Relaxed structures from a DFT study of anatase TiO2 with 2 Sc for Ti and 1 W for Ti in 16 formula units; lowest arrangement found, stress-free

They can include metastable forms, forms that only their symmetry keeps from distorting, and reference structures, such as a clean host or a free molecule. Many lattices were held, and may come from another functional. Learned potentials proposed many of the starting structures, and made any amorphous part.

A crystal, started in the anatase structure (32 O, 2 Sc, 13 Ti and 1 W atoms), loosely relaxed in PBEsol with the lattice free:
48
Lattice="7.5967 0.0001 0.0032 0.0001 7.5994 -0.0037 0.0039 -0.0044 9.6648" pbc="T T T"
Ti 3.846 0 0.032
O 3.846 1.872 0.334
O 3.847 5.682 0.376
O 0.047 1.807 0.592
O 0.047 5.761 0.569
O 3.848 3.842 1.94
O 3.845 7.514 1.956
O 0.047 0.011 2.182
O 0.047 3.742 2.178
Sc 3.845 1.885 2.423
Ti 3.846 5.666 2.39
W 0.047 1.91 2.532
Ti 0.047 5.742 2.529
O 1.871 1.871 2.947
O 5.819 1.87 2.95
O 1.943 5.668 2.874
O 5.748 5.669 2.876
O 3.845 5.678 4.432
O 0.047 1.852 4.502
O 0.047 5.681 4.472
O 3.844 1.85 4.568
Ti 1.965 5.651 4.861
Ti 5.717 5.652 4.862
Ti 2.004 1.858 5.002
Ti 5.679 1.859 5.003
O 1.948 3.769 5.261
O 5.746 3.769 5.261
O 1.935 7.555 5.298
O 5.754 7.555 5.299
O 1.942 1.852 6.894
O 5.757 1.852 6.894
O 1.96 5.672 6.854
O 5.74 5.672 6.854
Ti 1.98 3.791 7.283
Ti 5.775 3.79 7.282
Ti 1.971 7.529 7.287
Ti 5.732 7.528 7.288
O 0.053 3.782 7.578
O 3.852 3.772 7.585
O 0.051 7.527 7.72
O 3.85 7.546 7.666
O 2.008 3.781 9.196
O 5.696 3.78 9.194
O 1.939 7.579 9.266
O 5.759 7.579 9.268
Ti 3.853 3.783 9.641
Sc 0.054 3.801 9.652
Ti 0.051 7.523 9.651

A crystal, started in the anatase structure (Sc2Ti13WO32), loosely relaxed in PBEsol with the lattice free:
{"group": "C2", "cell": {"a": 10.75, "b": 10.753, "c": 9.648, "beta": 90.17}, "sites": [["O", "4c", 0.0001, 0.75, 0.2939], ["O", "4c", 0.0014, 0.9991, 0.2068], ["O", "4c", 0.0019, 0.2434, 0.6986], ["O", "4c", 0.0024, 0.504, 0.7973], ["O", "4c", 0.1231, 0.8726, 0.0449], ["O", "4c", 0.1234, 0.1277, 0.5299], ["O", "4c", 0.1235, 0.3745, 0.4707], ["O", "4c", 0.1249, 0.624, 0.9638], ["O", "4c", 0.125, 0.6251, 0.5446], ["O", "4c", 0.125, 0.8749, 0.4561], ["O", "4c", 0.1261, 0.1205, 0.9537], ["O", "4c", 0.1266, 0.3728, 0.0306], ["O", "4c", 0.2425, 0.0034, 0.6949], ["O", "4c", 0.2447, 0.7449, 0.8016], ["O", "4c", 0.2491, 0.2487, 0.789], ["O", "4c", 0.2494, 0, 0.2904], ["Sc", "4c", 0.1295, 0.3765, 0.2437], ["Ti", "2a", 0, 0.5001, 0], ["Ti", "2a", 0, 0.9953, 0], ["Ti", "2b", 0, 0.7504, 0.5], ["Ti", "4c", 0.1229, 0.624, 0.7559], ["Ti", "4c", 0.1252, 0.8719, 0.2504], ["Ti", "4c", 0.1276, 0.1196, 0.7553], ["Ti", "4c", 0.2468, 0.0064, 0.4913], ["Ti", "4c", 0.2499, 0.75, 0.0014], ["W", "2b", 0, 0.2559, 0.5]]}

A crystal, started in the anatase structure (32 O, 2 Sc, 13 Ti and 1 W atoms), loosely relaxed in PBEsol with the lattice free:
48
Lattice="7.6051 -0.0001 -0.005 -0.0001 7.5993 0.0011 -0.0061 0.0013 9.6562" pbc="T T T"
Ti 3.79 0.014 0.013
Ti 3.79 3.799 0.014
O 3.776 1.894 0.312
O 3.76 5.694 0.321
O 0.004 5.694 0.429
O 7.603 1.894 0.491
O 3.791 3.848 1.93
O 3.791 7.541 1.929
O 7.59 0.041 2.037
O 7.59 3.747 2.038
Sc 3.792 1.894 2.411
Ti 3.734 5.694 2.357
W 7.587 1.894 2.468
Ti 7.527 5.693 2.455
O 5.702 5.693 2.711
O 1.873 5.694 2.762
O 1.803 1.894 2.912
O 5.778 1.894 2.923
O 0.046 5.694 4.345
O 3.713 5.695 4.327
O 7.597 1.894 4.441
O 3.787 1.894 4.547
Ti 1.905 5.694 4.79
Sc 5.673 5.694 4.84
Ti 1.945 1.894 4.977
Ti 5.633 1.894 5.018
O 1.873 3.8 5.278
O 1.873 7.588 5.279
O 5.737 0.05 5.36
O 5.737 3.738 5.36
O 1.873 5.693 6.837
O 1.867 1.894 6.873
O 5.669 1.894 6.952
O 5.671 5.693 6.977
Ti 1.912 3.83 7.267
Ti 5.663 3.826 7.285
Ti 1.913 7.555 7.267
Ti 5.663 7.558 7.286
O 3.77 3.806 7.647
O 3.77 7.582 7.647
O 7.591 3.806 7.688
O 7.592 7.58 7.688
O 1.871 0.007 9.245
O 1.871 3.784 9.245
O 5.698 0.012 9.28
O 5.698 3.78 9.281
Ti 7.586 3.84 9.584
Ti 7.587 7.549 9.585

A crystal, started in the anatase structure (Sc2Ti13WO32), relaxed in PBEsol with the lattice free:
{"group": "C2", "cell": {"a": 10.741, "b": 10.741, "c": 9.672, "beta": 90.04}, "sites": [["O", "4c", 0, 0.2495, 0.2146], ["O", "4c", 0, 0.7496, 0.2069], ["O", "4c", 0.0002, 0.5002, 0.7041], ["O", "4c", 0.0005, 0.9989, 0.296], ["O", "4c", 0.1191, 0.8687, 0.9509], ["O", "4c", 0.1192, 0.6305, 0.0491], ["O", "4c", 0.1208, 0.3704, 0.9489], ["O", "4c", 0.1209, 0.1287, 0.0515], ["O", "4c", 0.1245, 0.3744, 0.539], ["O", "4c", 0.1247, 0.625, 0.4597], ["O", "4c", 0.1248, 0.8746, 0.5402], ["O", "4c", 0.1248, 0.125, 0.4612], ["O", "4c", 0.2492, 0.7493, 0.704], ["O", "4c", 0.2495, 0.75, 0.2959], ["O", "4c", 0.2499, 0.9996, 0.7825], ["O", "4c", 0.2499, 0.4997, 0.7813], ["Sc", "4c", 0.25, 0.4995, 0.9974], ["Ti", "2a", 0, 0.2494, 0], ["Ti", "2b", 0, 0.0041, 0.5], ["Ti", "2b", 0, 0.4961, 0.5], ["Ti", "4c", 0.123, 0.3727, 0.75], ["Ti", "4c", 0.1267, 0.123, 0.2502], ["Ti", "4c", 0.128, 0.8777, 0.737], ["Ti", "4c", 0.1283, 0.6214, 0.2629], ["Ti", "4c", 0.246, 0.2501, 0.5001], ["W", "2a", 0, 0.7496, 0]]}

A crystal, started in the anatase structure (Sc2Ti13WO32), relaxed in r2SCAN+rVV10 with the lattice free:
{"group": "P-4m2", "cell": {"a": 7.603, "c": 9.651}, "sites": [["O", "2e", 0, 0, 0.2073], ["O", "2f", 0.5, 0.5, 0.215], ["O", "2g", 0, 0.5, 0.2182], ["O", "2g", 0, 0.5, 0.7807], ["O", "4j", 0, 0.2378, 0.0485], ["O", "4j", 0, 0.2495, 0.46], ["O", "4k", 0.2506, 0.5, 0.5385], ["O", "4k", 0.2583, 0.5, 0.9493], ["O", "8l", 0.249, 0.2496, 0.7045], ["Sc", "2g", 0, 0.5, 0.9976], ["Ti", "1b", 0.5, 0.5, 0], ["Ti", "4i", 0.2541, 0.2541, 0.5], ["Ti", "4j", 0, 0.2561, 0.2628], ["Ti", "4k", 0.2502, 0.5, 0.75], ["W", "1a", 0, 0, 0]]}

A crystal, started in the anatase structure (Sc2Ti13WO32), relaxed in LDA with the lattice free:
{"group": "P-4m2", "cell": {"a": 7.537, "c": 9.583}, "sites": [["O", "2e", 0, 0, 0.2076], ["O", "2f", 0.5, 0.5, 0.2146], ["O", "2g", 0, 0.5, 0.2179], ["O", "2g", 0, 0.5, 0.781], ["O", "4j", 0, 0.2388, 0.0494], ["O", "4j", 0, 0.2496, 0.4605], ["O", "4k", 0.2507, 0.5, 0.5388], ["O", "4k", 0.258, 0.5, 0.9492], ["O", "8l", 0.2488, 0.2496, 0.7045], ["Sc", "2g", 0, 0.5, 0.9975], ["Ti", "1b", 0.5, 0.5, 0], ["Ti", "4i", 0.2537, 0.2537, 0.5], ["Ti", "4j", 0, 0.2563, 0.2628], ["Ti", "4k", 0.2502, 0.5, 0.7498], ["W", "1a", 0, 0, 0]]}
